Relaxed crystal structures

Sn2GeSi (I-42d), relaxed in r2SCAN:
{"group": "I-42d", "cell": {"a": 6.07, "c": 12.138}, "sites": [["Si", "4a", 0, 0, 0], ["Ge", "4b", 0, 0, 0.5], ["Sn", "8d", 0.2441, 0.25, 0.125]]}
